Relaxed structures from a DFT study of a Si dangling bond (backed by three Si, a centre of the Pb family) near the interface of SiO2 on Si(001) (model 2)

They can include metastable forms and reference structures, such as a clean host or a free molecule. Learned potentials proposed many of the starting structures, and made any amorphous part.

A reaction's end (FH7O84Si167), relaxed in r2SCAN:
259
Lattice="12.1738 0 0 0 12.1738 0 0.0833 -0.0539 29.9199" pbc="T T T"
H 12.156 8.195 0.068
Si 9.094 6.962 0.192
Si 7.034 10.732 0.552
Si 4.139 5.245 0.667
O 7.865 7.9 0.705
Si 0.871 0.364 0.846
O 8.67 5.545 0.858
F 3.532 1.169 1.103
Si 10.084 2.989 1.086
O 3.938 6.804 1.056
Si 11.188 7.751 1.089
O 1.933 11.323 1.118
Si 5.033 1.791 1.23
Si 0.048 4.067 1.194
Si 10.871 11.614 1.296
O 2.999 9.081 1.885
Si 7.326 8.831 1.961
Si 6.19 0.046 2.236
Si 8.756 4.592 2.195
Si 1.118 2.302 2.309
Si 4.752 3.77 2.389
Si 12.078 6.045 2.44
Si 3.568 7.638 2.412
Si 2.492 10.539 2.437
Si 9.914 1.145 2.498
Si 10.997 9.629 2.489
Si 6.764 4.285 3.529
Si 5.599 8.001 3.522
Si 9.037 9.175 3.641
Si 4.338 11.501 3.588
Si 7.946 0.654 3.671
Si 2.958 2.982 3.672
Si 1.813 6.66 3.69
Si 10.288 5.452 3.8
Si 0.641 10.206 3.844
Si 11.639 1.805 3.891
Si 6.145 6.125 4.905
Si 3.683 1.154 4.976
Si 7.316 2.485 4.995
Si 2.405 4.825 5.04
Si 9.651 7.332 5.047
Si 4.942 9.727 5.006
Si 8.51 10.983 5.039
Si 0.055 12.097 5.138
Si 10.971 3.655 5.159
Si 1.235 8.408 5.169
Si 4.3 5.471 6.307
Si 1.902 0.557 6.422
Si 5.493 1.828 6.35
Si 9.117 3.034 6.435
Si 7.869 6.695 6.413
Si 11.513 7.873 6.435
Si 3.113 9.09 6.401
Si 6.707 10.359 6.408
Si 10.35 11.531 6.421
Si 0.627 4.264 6.48
Si 6.105 0.012 7.743
Si 4.887 3.654 7.72
Si 3.691 7.266 7.744
Si 9.747 1.19 7.769
Si 1.257 2.394 7.772
Si 8.507 4.867 7.778
Si 12.153 6.078 7.821
Si 7.286 8.527 7.769
Si 10.951 9.715 7.788
Si 2.491 10.912 7.777
Si 7.929 0.581 9.118
Si 11.593 1.775 9.124
Si 3.073 3.034 9.12
Si 6.692 4.243 9.133
Si 1.843 6.71 9.123
Si 5.473 7.91 9.135
Si 9.116 9.114 9.128
Si 0.631 10.325 9.121
Si 4.3 11.568 9.124
Si 10.329 5.454 9.162
Si 3.674 1.199 10.497
Si 7.296 2.385 10.474
Si 10.952 3.594 10.473
Si 2.45 4.871 10.462
Si 6.105 6.095 10.483
Si 9.733 7.312 10.495
Si 1.235 8.529 10.512
Si 4.88 9.752 10.494
Si 8.535 10.94 10.495
Si 0.029 12.128 10.515
Si 9.124 2.957 11.822
Si 0.61 4.247 11.795
Si 4.279 5.479 11.824
Si 6.705 10.363 11.848
Si 1.866 0.561 11.88
Si 5.491 1.787 11.873
Si 7.918 6.726 11.858
Si 11.552 7.935 11.858
Si 3.053 9.182 11.871
Si 10.371 11.499 11.876
Si 1.256 2.437 13.145
Si 8.507 4.822 13.1
Si 12.129 6.067 13.136
Si 3.694 7.333 13.149
Si 9.718 1.131 13.217
Si 4.91 3.653 13.181
Si 7.359 8.596 13.228
Si 10.986 9.717 13.33
Si 6.042 12.122 13.269
Si 2.437 10.94 13.355
Si 1.806 6.737 14.386
Si 11.605 1.791 14.456
Si 3.089 3.033 14.505
Si 6.747 4.264 14.535
Si 10.277 5.426 14.472
Si 5.524 7.955 14.519
Si 7.877 0.515 14.607
Si 9.142 9.162 14.715
Si 0.604 10.342 14.773
Si 4.275 11.496 14.755
Si 2.549 4.978 15.694
Si 10.976 3.597 15.781
Si 6.358 6.198 15.824
Si 7.406 2.442 15.86
Si 9.408 7.109 15.882
Si 12.154 0.14 16.023
Si 3.675 1.277 15.966
Si 1.16 8.345 15.983
Si 4.865 9.566 16.123
Si 8.493 10.983 16.169
O 7.873 6.648 16.445
Si 0.617 4.478 16.949
Si 4.225 6.028 17.038
Si 11.49 7.281 17.146
Si 5.571 1.984 17.204
Si 9.357 2.606 17.195
Si 10.107 0.279 17.258
Si 1.803 0.9 17.346
Si 3.214 8.22 17.296
O 12.132 5.846 17.608
Si 6.75 9.955 17.555
O 5.311 3.325 18.09
H 2.168 11.945 18.24
O 6.037 0.846 18.259
Si 1.46 2.987 18.505
O 11.335 8.065 18.554
O 9.143 3.379 18.654
Si 4.262 4.394 18.706
O 3.004 8.532 18.902
O 2.884 3.598 19.044
Si 6.026 11.607 19.03
O 9.908 10.165 19.17
O 8.832 7.851 19.448
Si 7.276 8.389 19.365
Si 10.491 11.657 19.414
O 6.253 7.115 19.502
Si 10.242 8.648 19.567
O 4.532 11.387 19.634
O 0.458 2.898 19.778
O 12.061 11.677 19.875
O 4.868 4.93 20.107
Si 8.904 3.216 20.253
O 7.065 11.697 20.277
O 7.897 1.982 20.504
Si 2.941 8.335 20.51
H 7.043 9.201 20.582
O 9.649 0.066 20.674
Si 5.374 6.36 20.659
O 2.325 0.031 20.819
Si 8.12 0.473 21.039
O 10.311 2.897 20.98
O 8.239 4.505 20.981
O 4.067 7.266 21.001
O 1.44 7.931 20.955
O 10.971 8.689 20.999
Si 3.655 11.279 20.982
Si 11.898 2.751 21.2
O 3.252 9.742 21.224
Si 0.749 12.104 21.193
Si 12.195 7.923 21.734
O 0.163 1.312 21.789
O 11.715 6.384 21.786
O 6.305 5.999 21.944
O 4.549 11.725 22.245
O 0.162 3.864 22.269
Si 7.33 4.786 22.31
O 0.647 10.98 22.324
H 7.933 0.363 22.488
O 6.574 3.409 22.738
Si 12.016 5.293 22.926
O 0.112 8.631 23.202
O 8.227 5.211 23.596
Si 12.201 10.208 23.582
O 1.147 5.816 23.707
Si 4.585 0.022 23.781
O 4.947 1.587 23.767
O 10.686 10.74 23.803
O 10.801 5.285 23.97
Si 6.1 2.656 24.095
O 3.127 11.936 24.444
Si 9.425 4.799 24.615
O 5.685 11.422 24.66
O 7.319 1.868 24.833
O 9.544 3.187 24.778
O 8.168 10.628 24.765
O 6.246 8.892 24.942
O 0.931 10.516 24.902
O 5.516 6.369 24.969
Si 9.688 11.083 25.032
O 5.477 3.765 25.072
O 3.173 5.165 25.098
O 9.633 0.527 25.239
Si 1.597 5.438 25.199
Si 6.692 10.387 25.358
Si 8.816 1.916 25.46
Si 4.7 5.084 25.535
Si 2.345 11.019 25.516
O 0.799 4.073 25.621
Si 5.99 7.612 25.881
O 3.257 9.764 25.957
O 9.23 5.528 26.052
O 2.732 2.477 26.167
O 1.272 6.687 26.177
O 10.245 10.148 26.228
H 3.046 1.601 26.405
Si 1.258 2.922 26.67
O 7.354 7.28 26.684
O 0.307 1.591 26.865
O 2.103 11.902 26.862
O 8.744 2.201 27.048
O 4.817 7.93 26.951
O 6.652 10.512 26.992
O 4.763 5.148 27.148
Si 8.297 6.097 27.249
Si 3.698 9.017 27.336
O 11.981 8.478 27.499
Si 1.072 7.434 27.599
Si 11.086 9.841 27.564
Si 0.798 0.255 27.682
O 7.363 4.882 27.767
O 11.989 11.166 27.8
O 5.668 2.905 28.027
O 2.392 8.311 27.977
O 1.273 3.675 28.087
Si 5.844 4.505 28.147
O 5.538 0.291 28.279
O 4.4 10.072 28.36
Si 5.834 10.859 28.38
O 9.35 0.113 28.483
Si 8.924 1.676 28.549
H 3.443 2.306 28.515
O 9.166 6.688 28.49
O 0.904 6.243 28.703
O 9.993 9.754 28.779
H 3.177 1.744 28.915
Si 5.951 1.674 29.032
O 1.142 0.719 29.191
Si 1.341 4.759 29.264
O 7.539 1.715 29.377
O 9.933 2.617 29.39
O 5.526 5.073 29.621
Si 9.39 11.068 29.594
O 2.892 4.757 29.774

A reaction's end (FH5O84Si167), relaxed in r2SCAN:
257
Lattice="12.1738 0 0 0 12.1738 0 0.0833 -0.0539 29.9199" pbc="T T T"
H 12.127 8.181 0.062
Si 9.073 6.95 0.203
Si 7.023 10.745 0.535
Si 4.109 5.242 0.667
O 7.853 7.928 0.662
Si 0.904 0.392 0.816
O 8.61 5.569 0.914
F 3.492 1.247 0.974
Si 10.072 3.003 1.093
O 3.857 6.792 1.054
Si 11.165 7.754 1.093
O 1.942 11.342 1.127
Si 5.006 1.799 1.209
Si 0.031 4.092 1.227
Si 10.885 11.639 1.259
Si 7.312 8.838 1.935
O 2.98 9.086 1.89
Si 6.163 0.052 2.219
Si 8.737 4.589 2.221
Si 1.109 2.312 2.309
Si 4.742 3.771 2.385
Si 3.537 7.638 2.415
Si 2.479 10.546 2.444
Si 9.908 1.146 2.487
Si 12.053 6.065 2.465
Si 10.983 9.653 2.467
Si 6.747 4.279 3.541
Si 5.585 7.996 3.502
Si 9.024 9.184 3.621
Si 4.326 11.506 3.588
Si 7.929 0.657 3.654
Si 2.947 2.986 3.671
Si 1.793 6.67 3.707
Si 10.269 5.455 3.82
Si 0.622 10.211 3.84
Si 11.629 1.806 3.887
Si 6.13 6.129 4.901
Si 3.672 1.158 4.977
Si 7.303 2.478 4.997
Si 2.392 4.827 5.043
Si 9.633 7.345 5.045
Si 4.93 9.723 4.996
Si 8.491 10.986 5.026
Si 0.041 12.1 5.136
Si 10.961 3.653 5.163
Si 1.216 8.42 5.175
Si 4.287 5.474 6.306
Si 1.889 0.558 6.42
Si 5.481 1.825 6.352
Si 9.105 3.032 6.434
Si 7.853 6.702 6.41
Si 11.495 7.879 6.437
Si 3.101 9.095 6.397
Si 6.693 10.358 6.4
Si 10.332 11.532 6.413
Si 0.616 4.263 6.482
Si 6.091 0.008 7.74
Si 4.876 3.655 7.718
Si 3.677 7.27 7.741
Si 9.734 1.189 7.767
Si 1.246 2.394 7.773
Si 8.495 4.871 7.772
Si 12.14 6.08 7.818
Si 7.271 8.53 7.768
Si 10.934 9.72 7.787
Si 2.48 10.915 7.776
Si 7.916 0.579 9.115
Si 11.581 1.774 9.122
Si 3.063 3.034 9.118
Si 6.682 4.245 9.13
Si 1.83 6.712 9.12
Si 5.46 7.912 9.133
Si 9.102 9.116 9.127
Si 0.619 10.327 9.117
Si 4.288 11.568 9.123
Si 10.316 5.455 9.158
Si 3.664 1.2 10.495
Si 7.284 2.385 10.47
Si 10.941 3.594 10.469
Si 2.438 4.872 10.459
Si 6.094 6.095 10.48
Si 9.722 7.312 10.492
Si 1.223 8.53 10.509
Si 4.867 9.752 10.494
Si 8.523 10.941 10.495
Si 12.192 12.129 10.514
Si 9.113 2.955 11.818
Si 0.598 4.246 11.792
Si 4.269 5.479 11.82
Si 6.692 10.363 11.847
Si 1.856 0.562 11.878
Si 5.481 1.787 11.871
Si 7.907 6.725 11.855
Si 11.541 7.935 11.856
Si 3.04 9.182 11.87
Si 10.36 11.499 11.874
Si 1.246 2.437 13.143
Si 8.497 4.82 13.096
Si 12.119 6.066 13.134
Si 3.684 7.331 13.146
Si 9.708 1.13 13.215
Si 4.899 3.654 13.18
Si 7.348 8.595 13.224
Si 10.976 9.716 13.327
Si 6.031 12.122 13.268
Si 2.427 10.94 13.353
Si 1.797 6.734 14.384
Si 11.595 1.79 14.454
Si 3.078 3.033 14.505
Si 6.737 4.263 14.531
Si 10.267 5.423 14.469
Si 5.514 7.953 14.515
Si 7.867 0.512 14.603
Si 9.132 9.16 14.71
Si 0.595 10.341 14.771
Si 4.264 11.496 14.754
Si 2.537 4.976 15.696
Si 10.966 3.595 15.781
Si 6.348 6.197 15.821
Si 7.396 2.44 15.855
Si 9.398 7.107 15.877
Si 12.144 0.139 16.022
Si 3.663 1.278 15.966
Si 1.155 8.344 15.979
Si 4.857 9.564 16.119
Si 8.484 10.979 16.164
O 7.864 6.647 16.441
Si 0.605 4.477 16.955
Si 4.217 6.026 17.036
Si 11.483 7.283 17.136
Si 5.562 1.982 17.201
Si 9.347 2.599 17.19
Si 10.096 0.27 17.256
Si 1.79 0.901 17.347
Si 3.209 8.22 17.294
Si 6.743 9.949 17.549
O 12.119 5.848 17.608
O 5.306 3.323 18.089
H 2.157 11.943 18.236
O 6.032 0.842 18.251
Si 1.45 2.988 18.513
O 11.332 8.083 18.536
O 9.132 3.372 18.648
Si 4.257 4.393 18.704
O 3.007 8.536 18.899
O 2.879 3.596 19.041
Si 6.02 11.603 19.023
O 9.889 10.159 19.19
O 8.83 7.836 19.43
Si 7.276 8.38 19.354
Si 10.479 11.651 19.415
O 6.251 7.108 19.496
Si 10.236 8.638 19.562
O 4.526 11.381 19.622
O 0.462 2.905 19.797
O 12.051 11.669 19.867
O 4.863 4.928 20.105
Si 8.896 3.209 20.247
O 7.059 11.692 20.27
O 7.882 1.981 20.502
Si 2.943 8.337 20.508
H 7.052 9.193 20.572
O 9.64 0.072 20.672
Si 5.373 6.357 20.656
O 2.32 0.03 20.802
O 1.442 7.923 20.943
Si 8.109 0.472 21.035
O 10.303 2.884 20.97
O 8.239 4.504 20.973
O 4.07 7.267 20.999
O 10.967 8.654 20.993
Si 3.652 11.282 20.975
Si 11.887 2.737 21.21
O 3.254 9.743 21.225
Si 0.746 12.091 21.182
Si 12.199 7.901 21.727
O 0.152 1.292 21.785
O 11.733 6.358 21.792
O 6.305 5.995 21.94
O 4.55 11.749 22.227
O 0.132 3.836 22.3
Si 7.342 4.792 22.307
O 0.661 10.954 22.3
H 7.92 0.359 22.483
O 6.599 3.415 22.759
Si 12.022 5.277 22.945
O 0.119 8.609 23.192
O 8.253 5.238 23.577
Si 12.225 10.188 23.568
O 1.163 5.781 23.716
Si 4.592 0.025 23.774
O 4.966 1.59 23.773
O 10.712 10.731 23.785
O 10.823 5.306 24.011
Si 6.124 2.647 24.108
O 3.136 11.923 24.425
Si 9.432 4.793 24.603
O 5.705 11.407 24.621
O 9.554 3.176 24.698
O 7.339 1.852 24.845
O 8.203 10.651 24.763
O 6.32 8.89 24.948
O 0.964 10.484 24.88
O 3.242 5.202 25.017
O 5.601 6.368 24.957
Si 9.728 11.09 25.018
O 5.513 3.758 25.098
O 9.68 0.535 25.214
Si 1.657 5.395 25.19
Si 6.725 10.402 25.344
Si 8.856 1.916 25.428
Si 4.749 5.106 25.504
Si 2.385 10.979 25.494
O 0.973 3.971 25.605
Si 6.051 7.614 25.882
O 3.318 9.712 25.877
O 9.21 5.454 26.068
O 1.289 6.613 26.198
O 10.297 10.168 26.218
O 2.913 2.454 26.556
O 7.392 7.255 26.711
O 0.449 1.551 26.812
Si 1.376 2.905 26.766
O 4.87 7.925 26.942
O 2.147 11.751 26.891
O 8.829 2.241 27.009
O 6.67 10.549 26.976
O 4.734 5.179 27.122
H 3.621 2.644 27.181
Si 8.289 6.033 27.266
Si 3.733 9.008 27.285
O 12.018 8.493 27.491
Si 1.098 7.427 27.588
Si 11.123 9.863 27.564
Si 0.892 0.226 27.672
O 7.314 4.828 27.76
O 11.997 11.201 27.838
O 2.429 8.301 27.925
O 5.454 2.927 28.053
O 1.138 3.69 28.143
Si 5.78 4.522 28.148
O 5.523 0.311 28.267
O 4.411 10.076 28.312
Si 5.832 10.877 28.354
O 9.289 0.141 28.479
Si 8.923 1.719 28.518
O 9.163 6.6 28.513
O 0.933 6.276 28.737
O 10 9.775 28.756
Si 5.913 1.697 29.014
O 1.239 0.739 29.17
O 7.502 1.848 29.272
Si 1.316 4.78 29.3
O 9.928 2.627 29.397
O 5.498 5.117 29.615
Si 9.385 11.084 29.574
O 2.889 4.704 29.749

A reaction's end (FH7O84Si167), relaxed in HSE06:
259
Lattice="12.1738 0 0 0 12.1738 0 0.0833 -0.0539 29.9199" pbc="T T T"
H 12.12 8.182 0.083
Si 9.068 6.947 0.224
Si 7.031 10.724 0.572
Si 4.117 5.249 0.676
O 7.847 7.889 0.737
Si 0.887 0.361 0.886
O 8.656 5.539 0.905
Si 10.063 2.99 1.109
O 3.962 6.803 1.098
Si 11.164 7.742 1.113
Si 0.021 4.08 1.217
O 2.032 11.407 1.172
H 3.597 1.153 1.311
Si 4.963 1.735 1.276
Si 10.883 11.605 1.313
O 3.005 9.089 1.906
Si 7.323 8.832 1.986
Si 8.749 4.585 2.236
Si 6.193 0.035 2.258
Si 1.136 2.328 2.309
Si 4.749 3.752 2.379
Si 3.573 7.646 2.436
Si 9.931 1.142 2.514
Si 12.066 6.05 2.471
Si 11.006 9.622 2.51
Si 2.531 10.549 2.477
Si 6.748 4.275 3.54
Si 5.602 8.006 3.549
Si 4.375 11.487 3.63
Si 7.956 0.645 3.678
Si 2.971 2.993 3.685
Si 1.812 6.663 3.704
Si 9.041 9.178 3.657
Si 10.284 5.451 3.827
Si 11.661 1.807 3.893
Si 0.655 10.209 3.852
Si 6.146 6.119 4.913
Si 3.692 1.155 4.982
Si 7.321 2.479 4.999
Si 4.95 9.716 5.045
Si 2.403 4.826 5.054
Si 9.652 7.336 5.062
Si 8.515 10.984 5.053
Si 0.065 12.098 5.143
Si 10.982 3.652 5.168
Si 1.241 8.411 5.18
Si 4.302 5.469 6.313
Si 1.911 0.556 6.425
Si 5.5 1.826 6.355
Si 9.123 3.029 6.434
Si 7.87 6.693 6.42
Si 11.517 7.876 6.441
Si 3.116 9.084 6.418
Si 6.719 10.356 6.426
Si 10.358 11.53 6.424
Si 0.63 4.266 6.491
Si 6.11 0.012 7.747
Si 4.894 3.653 7.721
Si 9.754 1.189 7.768
Si 1.264 2.393 7.773
Si 8.514 4.865 7.775
Si 12.156 6.08 7.825
Si 3.694 7.26 7.752
Si 7.293 8.522 7.778
Si 10.957 9.716 7.791
Si 2.495 10.912 7.781
Si 7.936 0.58 9.114
Si 11.6 1.773 9.119
Si 3.08 3.032 9.117
Si 6.699 4.242 9.129
Si 1.847 6.708 9.124
Si 5.477 7.909 9.136
Si 9.123 9.112 9.129
Si 0.637 10.325 9.12
Si 4.305 11.567 9.122
Si 10.332 5.454 9.16
Si 3.679 1.198 10.491
Si 7.302 2.383 10.465
Si 10.958 3.592 10.463
Si 2.455 4.868 10.456
Si 6.112 6.093 10.477
Si 9.739 7.31 10.492
Si 1.24 8.528 10.508
Si 4.883 9.752 10.488
Si 8.541 10.94 10.488
Si 0.034 12.128 10.509
Si 9.131 2.952 11.808
Si 0.614 4.245 11.782
Si 4.286 5.478 11.813
Si 6.708 10.364 11.835
Si 1.871 0.559 11.87
Si 5.498 1.784 11.862
Si 7.922 6.725 11.85
Si 11.557 7.935 11.85
Si 3.058 9.183 11.861
Si 10.376 11.497 11.866
Si 1.259 2.436 13.127
Si 8.512 4.816 13.081
Si 12.134 6.064 13.119
Si 3.701 7.333 13.132
Si 9.722 1.127 13.201
Si 4.918 3.652 13.164
Si 7.362 8.599 13.21
Si 10.992 9.718 13.317
Si 2.442 10.939 13.341
Si 6.045 12.12 13.257
Si 11.609 1.789 14.434
Si 10.283 5.417 14.448
Si 1.811 6.738 14.362
Si 3.094 3.033 14.479
Si 6.754 4.257 14.515
Si 5.529 7.959 14.499
Si 7.883 0.51 14.587
Si 9.144 9.164 14.693
Si 4.277 11.494 14.74
Si 0.611 10.343 14.757
Si 2.558 4.979 15.661
Si 7.41 2.433 15.839
Si 10.98 3.591 15.759
Si 6.369 6.199 15.79
Si 9.412 7.106 15.845
Si 3.674 1.281 15.94
Si 12.163 0.144 16
Si 1.165 8.341 15.958
Si 4.867 9.563 16.106
Si 8.497 10.982 16.147
O 7.881 6.648 16.409
Si 0.625 4.479 16.914
Si 4.237 6.032 16.993
Si 11.49 7.276 17.107
Si 10.114 0.277 17.224
Si 5.568 1.985 17.178
Si 9.359 2.599 17.169
Si 1.804 0.919 17.324
Si 3.215 8.21 17.269
Si 6.75 9.967 17.535
O 12.13 5.842 17.557
O 5.323 3.342 18.038
O 6.002 0.852 18.247
H 2.172 11.973 18.224
Si 1.474 3.01 18.481
O 11.329 8.042 18.52
O 9.135 3.362 18.629
Si 4.281 4.407 18.665
O 2.99 8.485 18.878
O 2.905 3.613 18.998
Si 6.019 11.615 19.015
O 9.957 10.165 19.122
O 8.834 7.876 19.428
Si 7.281 8.412 19.35
Si 10.511 11.661 19.38
O 6.259 7.142 19.496
Si 10.255 8.647 19.535
O 4.538 11.37 19.632
O 0.494 2.949 19.767
O 12.074 11.71 19.85
O 4.889 4.942 20.061
Si 8.917 3.209 20.231
O 7.068 11.706 20.248
O 7.917 1.977 20.503
Si 2.934 8.305 20.487
O 9.653 0.051 20.633
Si 5.387 6.362 20.638
H 7.054 9.231 20.561
O 2.336 0.017 20.812
O 10.335 2.893 20.929
O 1.441 7.893 20.947
Si 8.133 0.463 21.015
O 8.259 4.493 20.973
O 4.072 7.253 20.985
O 10.986 8.682 20.963
Si 3.655 11.253 20.974
Si 11.918 2.776 21.175
O 3.232 9.72 21.185
Si 0.757 12.122 21.173
Si 12.194 7.921 21.721
O 0.197 1.342 21.756
O 11.687 6.395 21.811
O 6.318 5.987 21.916
O 4.543 11.669 22.247
O 0.14 3.881 22.265
Si 7.343 4.778 22.294
O 0.617 11.01 22.308
H 7.955 0.332 22.462
O 6.581 3.409 22.726
Si 11.995 5.299 22.941
O 0.11 8.654 23.173
O 8.234 5.202 23.583
Si 12.201 10.224 23.567
O 4.973 1.554 23.712
O 1.127 5.817 23.717
Si 4.595 -0.004 23.774
O 10.689 10.748 23.818
O 10.793 5.276 23.997
Si 6.089 2.648 24.069
O 3.143 11.925 24.443
Si 9.409 4.802 24.631
O 5.699 11.4 24.65
O 7.304 1.888 24.837
O 9.526 3.195 24.819
O 8.179 10.614 24.788
O 0.949 10.515 24.873
O 5.414 3.744 25.024
O 5.554 6.343 24.977
O 6.266 8.874 24.957
Si 9.689 11.097 25.04
O 3.173 5.239 25.087
O 9.611 0.538 25.238
Si 1.591 5.443 25.203
Si 6.698 10.373 25.366
Si 8.791 1.921 25.481
Si 4.694 5.079 25.519
Si 2.357 11.011 25.505
O 0.837 4.05 25.611
Si 5.995 7.596 25.89
O 3.265 9.754 25.946
O 9.194 5.534 26.062
O 1.224 6.67 26.195
O 10.268 10.194 26.249
O 2.792 2.543 26.301
Si 1.289 2.956 26.717
O 7.337 7.274 26.729
O 0.356 1.605 26.897
O 4.798 7.903 26.932
O 2.079 11.837 26.87
H 3.368 2.233 27.004
O 6.646 10.505 26.997
O 8.709 2.177 27.071
O 4.755 5.105 27.13
Si 8.271 6.079 27.277
Si 3.697 9.002 27.321
O 11.986 8.519 27.513
Si 1.053 7.447 27.601
Si 11.082 9.871 27.59
Si 0.813 0.244 27.672
O 7.335 4.859 27.779
O 11.96 11.209 27.875
O 2.388 8.303 27.958
O 5.63 2.878 28.074
O 1.187 3.718 28.125
Si 5.815 4.475 28.155
O 5.521 0.261 28.306
O 4.41 10.033 28.359
Si 5.831 10.839 28.387
O 9.329 0.123 28.531
O 9.138 6.654 28.526
Si 8.871 1.675 28.582
O 0.866 6.282 28.725
O 9.984 9.765 28.793
F 3.293 2.013 28.897
H 2.516 1.485 29.094
Si 5.889 1.641 29.083
O 1.238 0.7 29.201
Si 1.298 4.804 29.294
O 7.486 1.693 29.401
O 9.872 2.626 29.422
O 5.482 5.074 29.61
Si 9.381 11.07 29.62
O 2.839 4.82 29.811
